Relaxed structures from a DFT study of the aqueous cleavage of the Si-N bond of Si(NH2)2(OH)-NHSiH3 (a cluster model of silicon nitride) by H2O2 (keeping its O-O bond); 3 further explicit waters

They can include metastable forms and fragments. Learned potentials proposed many of the starting structures.

The reactants' complex (17 H, 3 N, 6 O and 2 Si atoms, singlet), relaxed in B3LYP-D4 in a continuum of water:
28
pbc="F F F"
N 0.705 -0.09 1.062
Si 0.266 1.283 0.113
N -0.73 0.584 -1.135
O -0.638 2.461 0.815
N 1.731 2.043 -0.349
Si 3.28 1.352 -0.701
O -2.139 -1.53 0.985
O -2.828 -0.679 0.042
O 1.52 -2.289 -0.521
O -1.008 -3.304 -0.671
O -3.184 1.7 1.45
H 1.359 0.061 1.83
H -0.079 -0.661 1.389
H -1.153 1.253 -1.782
H -0.285 -0.15 -1.691
H -1.568 2.23 1.07
H 1.67 3.052 -0.496
H 3.15 0.185 -1.612
H 3.981 0.874 0.521
H 4.113 2.394 -1.348
H -1.77 -2.253 0.4
H -2.062 -0.208 -0.437
H 1.884 -1.951 -1.353
H 1.324 -1.476 0.019
H -0.064 -3.001 -0.665
H -0.985 -4.225 -0.37
H -3.293 1.538 2.4
H -3.198 0.806 1.034

The products' complex (17 H, 3 N, 6 O and 2 Si atoms, singlet), relaxed in B3LYP-D4 in a continuum of water:
28
pbc="F F F"
N -0.325 2.072 1.014
Si -1.324 0.7 1.433
N -2.909 1.721 0.791
O -2.17 0.568 2.878
N 2.152 -0.949 -1.277
Si 2.695 -1.62 -2.789
O -0.091 -1.438 2.528
O 0.158 -0.101 2.019
O 0.206 -2.402 0.017
O 0.511 1.584 -1.636
O -1.715 -0.41 0.252
H -0.741 3.002 1.008
H 0.587 2.125 1.467
H -3.106 2.558 1.348
H -3.75 1.139 0.83
H -1.695 0.067 3.557
H 2.875 -0.834 -0.563
H 3.691 -0.785 -3.515
H 3.311 -2.942 -2.516
H 1.505 -1.784 -3.659
H -2.809 2.023 -0.183
H 0.948 -1.95 -0.49
H 1.637 -0.059 -1.36
H 0.08 -3.275 -0.384
H 0.211 1.797 -0.71
H 0.07 -1.986 1.719
H 1.079 2.326 -1.89
H -1.078 -1.144 0.113

An intermediate (17 H, 3 N, 6 O and 2 Si atoms, singlet), relaxed in B3LYP-D4 in a continuum of water:
28
pbc="F F F"
N -0.574 -1.241 -0.79
Si -0.46 -0.469 0.778
N -1.742 -1.813 1.503
O -1.633 0.663 1.148
N 0.726 -0.937 1.952
Si 2.195 -0.088 2.284
O 0.257 2.131 0.071
O 0.731 0.768 0.157
O -0.124 2.143 -2.592
O 2.175 0.535 -2.144
O -2.188 0.299 -2.463
H -0.876 -2.214 -0.836
H 0.233 -1.126 -1.401
H -1.985 -1.603 2.476
H -1.389 -2.776 1.488
H -1.331 1.554 0.888
H 0.573 -1.775 2.511
H 1.997 1.337 2.653
H 3.211 -0.147 1.201
H 2.798 -0.765 3.468
H -2.623 -1.814 0.98
H 1.772 0.579 -1.241
H 0.077 2.228 -0.909
H -0.881 1.509 -2.634
H 0.678 1.588 -2.701
H 2.996 1.044 -2.08
H -1.694 -0.285 -1.817
H -2.919 0.677 -1.95

An intermediate (17 H, 3 N, 6 O and 2 Si atoms, singlet), relaxed in B3LYP-D4 in a continuum of water:
28
pbc="F F F"
N 2.531 0.281 -0.434
Si 0.824 0.272 -0.412
N 0.793 0.732 -2.333
O -0.023 1.645 -0.008
N 0.777 -0.333 1.437
Si 0.417 0.854 2.726
O -0.136 -1.038 -0.91
O -0.923 -1.735 0.11
O -3.141 -0.42 -0.271
O -2.152 1.66 -1.702
O 0.53 -3.919 0.484
H 3.089 0.539 -1.243
H 3.11 0.098 0.38
H 1.144 -0.019 -2.937
H -0.167 0.933 -2.633
H -0.8 1.841 -0.585
H -0.019 -1.026 1.316
H -1.02 1.182 2.678
H 1.276 2.043 2.567
H 0.733 0.191 4.015
H 1.348 1.568 -2.543
H 1.597 -0.904 1.672
H -3.454 -0.113 0.593
H -2.606 0.928 -1.204
H -2.302 -0.958 -0.074
H -2.8 2.377 -1.766
H -0.027 -3.095 0.34
H 1.402 -3.583 0.737

An intermediate (17 H, 3 N, 6 O and 2 Si atoms, singlet), relaxed in B3LYP-D4 in a continuum of water:
28
pbc="F F F"
N -1.422 1.968 0.906
Si -0.408 0.615 0.599
N 1.178 1.759 0.997
O 0.143 0.16 -0.837
N -2.002 -0.56 0.434
Si -2.432 -0.866 -1.283
O 0.174 -0.271 1.972
O -0.188 -1.669 2.063
O 2.413 -1.047 -1.003
O 2.06 -2.697 1.087
O 0.524 1.998 -2.672
H -2.432 1.953 0.81
H -1.074 2.915 1.024
H 1.24 2.54 0.337
H 1.201 2.16 1.94
H 1.527 -0.541 -0.942
H -1.702 -1.436 0.892
H -1.535 -1.887 -1.85
H -3.814 -1.413 -1.261
H -2.448 0.401 -2.036
H 2.037 1.215 0.884
H -2.806 -0.236 0.983
H 3.1 -0.386 -0.836
H 2.249 -2.121 0.294
H 0.637 -2.113 1.701
H 1.966 -3.595 0.735
H 0.382 1.295 -1.963
H 1.431 1.859 -2.978

An intermediate (17 H, 3 N, 6 O and 2 Si atoms, singlet), relaxed in B3LYP-D4 in a continuum of water:
28
pbc="F F F"
N 0.837 0.096 1.372
Si -0.566 -0.688 0.719
N -1.207 -1.184 2.477
O -1.921 0.223 0.479
N -0.515 -2.312 0.14
Si -0.124 -2.898 -1.441
O -0.944 0.715 -1.817
O 0.01 -0.146 -1.115
O 0.167 3.051 -1.378
O 2.177 1.221 -1.641
O 0.296 2.935 1.434
H 1.151 -0.192 2.299
H 1.656 0.207 0.779
H -2.129 -1.632 2.425
H -1.323 -0.363 3.081
H -1.863 0.613 -0.441
H -0.72 -3.049 0.814
H 1.269 -2.603 -1.863
H -1.041 -2.41 -2.502
H -0.264 -4.378 -1.371
H -0.593 -1.834 2.981
H 0.91 0.294 -1.265
H -0.353 2.208 -1.592
H -0.13 3.728 -2.002
H 1.687 2.075 -1.575
H 2.86 1.258 -0.953
H 0.456 1.961 1.484
H 0.216 3.101 0.471

A reactant or product on its own (6 H, 2 N, 3 O and 1 Si atoms, singlet), relaxed in B3LYP-D4 in a continuum of water:
12
pbc="F F F"
N -0.911 -0.989 -0.986
Si -0.234 0.288 -0.115
N 1.3 0.642 -0.733
O -1.401 1.453 -0.098
O -0.025 0.084 1.56
O 0.931 -0.974 1.837
H -0.356 -1.784 -1.289
H -1.903 -1.211 -0.935
H 1.469 0.728 -1.732
H 2.001 1.133 -0.184
H -1.237 2.268 0.399
H 0.365 -1.636 2.276
